Relaxed surfaces of Ca2YSbO6 (P21/c)

Miller indices refer to the conventional cell with roughly a = 5.6 Å, b = 5.8 Å, c = 9.8 Å, beta = 124.6°. A slab's termination, or an adsorbate's site, needn't be the most stable one. Unless it was free, the lattice is the bulk crystal's, which may come from another functional.

A (001) slab (8 Ca, 24 O, 4 Sb and 4 Y atoms), relaxed in r2SCAN with the first 15 atoms held:
40
Lattice="5.5947 0 0 0 5.8039 0 0 0 30.0422" pbc="T T F"
O 2.196 2.628 11.95
O 3.824 4.554 13.317
O 4.429 1.825 13.391
Y 0.025 0 13.827
Sb 2.822 2.902 13.827
O 1.82 1.25 14.337
O 1.215 3.979 14.264
O 3.448 3.176 15.705
Ca 0.115 2.595 15.828
Ca 2.744 5.497 15.854
O 5.006 0.274 15.977
O 1.039 4.152 17.345
O 1.644 1.077 17.419
Sb 0.037 0 17.855
Y 2.834 2.902 17.855
O 3.399 3.237 7.722
O 5.078 0.313 7.905
Ca 5.454 2.569 7.975
Ca 2.959 5.404 7.985
O 0.991 4.123 9.281
O 1.709 1.01 9.372
Sb 0.049 0.001 9.771
Y 2.786 2.887 9.771
O 4.684 1.717 10.243
O 3.978 4.786 10.2
O 0.629 5.535 11.667
Ca 2.895 0.311 11.798
Ca 5.531 3.219 11.831
O 4.038 4.717 18.331
O 4.628 1.647 18.371
O 0.646 5.559 19.787
Ca 2.967 0.261 19.94
O 2.169 2.612 19.919
Ca 5.52 3.21 19.943
O 4.358 1.724 21.423
O 3.964 4.414 21.435
Sb 2.76 2.878 21.738
Y 0.167 0.038 21.931
O 1.284 4 22.221
O 1.882 1.267 22.344

A (10-1) slab (8 Ca, 24 O, 4 Sb and 4 Y atoms), relaxed in r2SCAN:
40
Lattice="5.8039 0 0 0 8.055 0 0 0 26.0694" pbc="T T F"
O 0.705 3.901 7.936
O 1.095 8.051 8.097
O 3.227 6.186 8.17
Ca 5.61 5.944 8.532
Ca 5.661 1.921 8.666
Y 2.626 4.06 8.709
O 3.232 1.834 8.757
Sb 2.809 7.955 8.929
O 4.625 7.794 9.743
O 4.561 4.477 10.101
O 1.662 4.59 10.585
O 2.091 7.792 10.718
O 0.334 2.166 10.932
Y 0.027 0.009 11.59
Sb 0.015 4.045 11.564
Ca 3.225 5.932 11.61
Ca 2.629 1.975 11.809
O 5.567 5.931 12.221
O 4.224 3.494 12.673
O 4.103 0.49 12.941
O 1.201 3.58 13.129
O 1.322 0.576 13.396
O 2.665 6.194 13.849
Ca 5.531 2.095 14.261
Sb 2.917 0.025 14.505
Y 2.929 4.061 14.479
Ca 0.323 6.194 14.459
O 3.236 1.904 15.138
O 4.993 4.333 15.352
O 4.564 7.535 15.484
O 1.659 7.648 15.969
O 1.723 4.331 16.326
Sb 5.711 4.171 17.141
O 0.33 2.236 17.312
Y 5.528 0.01 17.36
Ca 2.759 2.149 17.404
Ca 2.708 6.181 17.537
O 0.325 5.939 17.899
O 3.997 4.075 17.973
O 3.606 0.169 18.134

A (11-1) slab (12 Ca, 36 O, 6 Sb and 6 Y atoms), relaxed in r2SCAN with the first 20 atoms held:
60
Lattice="8.055 0 0 0.0171 8.0614 0 0 0 26.2801" pbc="T T F"
O 6.201 7.68 11.678
O 3.538 5.768 11.89
O 0.457 6.022 11.904
O 2.165 3.255 12.058
Y 0.017 3.883 12.315
Sb 4.045 3.883 12.315
Sb 0.026 7.914 12.315
Y 4.053 7.914 12.315
O 5.924 4.51 12.571
O 7.632 1.744 12.725
O 4.551 1.997 12.739
O 1.888 0.085 12.951
Ca 2.052 5.987 14.055
Ca 2.018 2.073 14.176
O 3.613 4.224 14.22
O 7.574 7.42 14.183
O 4.493 7.425 14.437
Ca 6.071 1.514 14.481
O 0.533 4.228 14.474
Ca 6.054 5.661 14.602
O 6.269 3.987 7.651
O 3.708 1.852 7.937
O 0.394 2.14 8.004
O 2.189 7.587 8.037
Y 4.174 3.953 8.216
Y 0.027 0.022 8.273
Sb 4.005 0.011 8.448
Sb 8.019 3.97 8.423
O 5.922 0.299 8.583
O 1.92 4.202 8.749
O 7.894 5.902 8.8
O 4.308 6.148 8.803
Ca 2.045 2.11 9.96
Ca 2.019 6.155 10.049
O 7.511 3.527 10.23
O 3.614 0.438 10.283
O 0.468 0.361 10.404
O 4.471 3.56 10.353
Ca 6.068 5.747 10.394
Ca 6.027 1.731 10.556
O 6.19 3.491 15.766
O 3.527 1.605 15.936
O 0.516 1.853 15.966
O 2.201 7.14 16.052
Sb 4.079 7.783 16.343
Sb 0.046 3.737 16.369
Y 3.975 3.754 16.379
Y 0.023 7.765 16.372
O 5.938 0.359 16.566
O 7.619 5.627 16.738
O 4.573 5.894 16.787
O 1.882 4.038 17.089
Ca 1.97 1.702 18.041
Ca 2.109 6.246 18.135
O 7.548 3.254 18.224
O 3.68 0.052 18.253
Ca 6.077 5.05 18.323
Ca 5.9 1.687 18.391
O 0.667 7.968 18.426
O 4.571 3.412 18.46

A (010) slab (8 Ca, 24 O, 4 Sb and 4 Y atoms), relaxed in r2SCAN:
40
Lattice="5.5947 0 0 -0.0247 8.055 0 0 0 26.5059" pbc="T T F"
O 3.558 0.097 8.028
O 3.899 3.852 8.019
O 0.56 2.197 8.534
Ca 2.927 6.077 8.69
Y 5.469 0.105 8.846
Ca 2.791 2.027 8.95
Sb 5.491 3.96 9.049
O 5.236 5.931 9.063
O 1.67 4.368 9.795
O 1.699 7.505 10.199
O 4.484 0.383 10.775
O 4.695 3.59 10.755
O 2.176 1.884 11.466
Ca 0.074 6.161 11.494
Sb 2.785 0.016 11.769
Y 2.748 4.002 11.773
O 3.376 6.172 12.004
Ca 5.513 1.947 12.196
O 1.164 7.665 12.908
O 1.003 4.552 13.073
O 3.813 0.525 13.433
O 3.974 3.637 13.598
Ca 2.703 5.975 14.31
O 0.591 2.144 14.502
Sb 5.57 4.043 14.737
Y 5.533 8.029 14.733
Ca 2.884 2.133 15.012
O 4.962 5.911 15.04
O 1.675 4.41 15.731
O 1.885 7.617 15.751
O 4.509 3.478 16.307
O 4.48 0.341 16.711
O 2.451 1.903 17.443
Sb 2.682 7.988 17.457
Ca -0.019 6.054 17.556
Y 2.659 4.133 17.66
Ca 0.142 2.049 17.816
O 3.345 6.224 17.972
O 0.748 4.124 18.477
O 1.089 7.879 18.487

A (111) slab (16 Ca, 48 O, 8 Sb and 8 Y atoms), relaxed in r2SCAN:
80
Lattice="8.0614 0 0 -0.3129 11.3796 0 0 0 26.5342" pbc="T T F"
O 4.121 0.752 8.019
O 7.867 4.484 8.109
O 3.87 6.331 8.136
O 0.019 10.296 8.125
O 6.205 8.216 8.342
Ca 6.044 5.804 8.742
Ca 1.878 5.671 8.842
Ca 5.896 11.336 8.772
Y 4.178 2.621 8.891
Y 4.074 8.257 8.915
O 6.402 2.234 8.988
O 2.079 3.353 9.08
Sb -0.128 8.679 9.119
Ca 2.096 11.127 9.057
Sb 0.138 2.948 9.189
O 1.861 8.581 9.288
O -0.124 6.825 9.835
O 0.705 1.199 9.875
O 4.253 10.293 10.105
O 4.867 4.491 10.329
O 7.376 9.561 10.72
O 3.895 1.654 10.848
O 4.455 7.378 10.85
O -0.087 3.69 10.953
O 2.301 5.575 11.177
Ca 2.147 3.007 11.687
O 2.087 10.755 11.704
Y 0.281 0.035 11.761
Ca 5.907 2.905 11.763
Y 0.167 5.744 11.833
Sb 4.192 5.658 11.812
Sb 3.987 11.316 11.803
O 6.188 0.549 11.908
Ca 2.418 8.435 11.915
Ca 6.169 8.337 12.186
O 6.076 5.825 12.46
O 3.881 3.995 12.866
O 4.411 9.678 12.865
O 0.43 7.646 12.969
O 0.876 1.713 13.189
O 3.547 6.819 13.346
O 3.993 0.886 13.565
O 0.542 4.536 13.669
O 7.761 10.233 13.67
O 6.408 2.707 14.075
Ca 6.316 0.194 14.348
Ca 2.005 0.097 14.619
O 6.296 7.982 14.626
Y 4.256 2.788 14.701
Sb 0.231 2.873 14.722
Sb 0.123 8.595 14.731
Ca 2.277 5.524 14.847
Ca 6.578 5.627 14.771
Y 4.142 8.497 14.773
O 2.023 9.156 14.83
O 2.122 2.957 15.357
O 4.51 4.842 15.581
O -0.032 1.153 15.684
O 0.528 6.877 15.686
O 4.796 10.35 15.814
O 7.617 4.041 16.206
O -0.143 9.618 16.429
O 4.547 1.706 16.699
O 3.718 7.332 16.659
O 2.249 11.33 17.246
Sb 4.285 5.584 17.346
Sb 4.238 11.232 17.415
O 2.344 5.179 17.454
O 6.083 6.297 17.546
Ca 2.015 8.784 17.477
Y 0.349 0.274 17.62
Y 0.246 5.911 17.644
Ca 2.545 2.86 17.692
Ca 6.441 2.727 17.793
Ca 6.276 8.575 17.762
O 6.28 0.315 18.192
O 0.554 2.2 18.398
O 4.617 4.048 18.425
O 4.091 9.615 18.409
O 0.302 7.78 18.515

A (11-3) slab (16 Ca, 48 O, 8 Sb and 8 Y atoms), relaxed in r2SCAN:
80
Lattice="8.0614 0 0 0.2787 11.4047 0 0 0 26.2164" pbc="T T F"
O 3.587 7.042 7.722
O 8.017 3.535 7.92
O 0.418 9.3 7.934
O 3.895 1.815 8.066
O 5.943 0.082 8.277
Ca 6.131 2.578 8.598
Ca 1.898 2.685 8.779
Y 0.141 5.417 8.77
O 6.11 6.256 8.815
Ca 2.312 8.573 8.82
Y 8.313 11.164 8.83
Ca 6.596 8.546 8.872
Sb 4.129 0.134 8.962
Sb 4.169 5.765 8.966
O 2.362 4.942 9.081
O 2.162 0.023 9.194
O 4.487 9.617 9.435
O 4.871 4.13 9.859
O 0.657 7.354 10.073
O 7.679 1.68 10.152
O 3.915 6.702 10.633
O 7.639 10.027 10.557
O 4.477 0.845 10.717
O 7.99 4.553 10.79
O 2.045 2.716 11.122
Ca 2.018 5.546 11.505
O 2.161 9.246 11.548
Ca 6.049 5.618 11.569
Sb 0.295 8.522 11.649
Y 4.317 8.645 11.596
Sb 0.149 2.791 11.716
Y 4.194 2.871 11.68
O 6.452 7.902 11.712
Ca 2.315 0.176 11.8
Ca 6.358 0.172 11.974
O 6.315 2.836 12.315
O 0.396 1.067 12.709
O 0.901 7.048 12.848
O 3.809 4.703 12.872
O 4.801 10.342 12.926
O 0.666 3.851 13.344
O 8.013 9.617 13.291
O 3.574 1.507 13.368
O 4.079 7.488 13.507
O 6.221 5.719 13.901
Ca 6.178 8.383 14.242
Ca 2.159 8.379 14.416
O 6.084 0.652 14.505
Y 0.28 5.684 14.536
Sb 4.325 5.763 14.5
Sb 4.179 0.033 14.567
Ca 6.487 2.936 14.648
Y 0.436 11.314 14.62
Ca 2.456 3.009 14.711
O 2.592 10.713 14.669
O 2.43 5.839 15.094
O 4.546 4.001 15.427
O 8.059 7.709 15.5
O 0.559 1.853 15.584
O 5.175 9.932 15.66
O 3.817 1.2 16.143
O 4.857 6.875 16.065
O 7.665 4.424 16.357
O 0.266 10.342 16.781
O 2.313 8.531 17.022
O 2.112 3.613 17.135
Sb 0.305 2.789 17.25
Ca 5.94 0.009 17.344
Sb 0.345 8.421 17.255
O 6.426 2.299 17.401
Y 4.333 3.138 17.446
Ca 2.576 5.869 17.438
Y 4.502 8.796 17.387
Ca 2.441 11.387 17.397
Ca 6.405 5.976 17.618
O 6.593 8.473 17.94
O 0.579 6.74 18.15
O 4.519 5.02 18.296
O 4.335 10.659 18.283
O 0.887 1.513 18.495
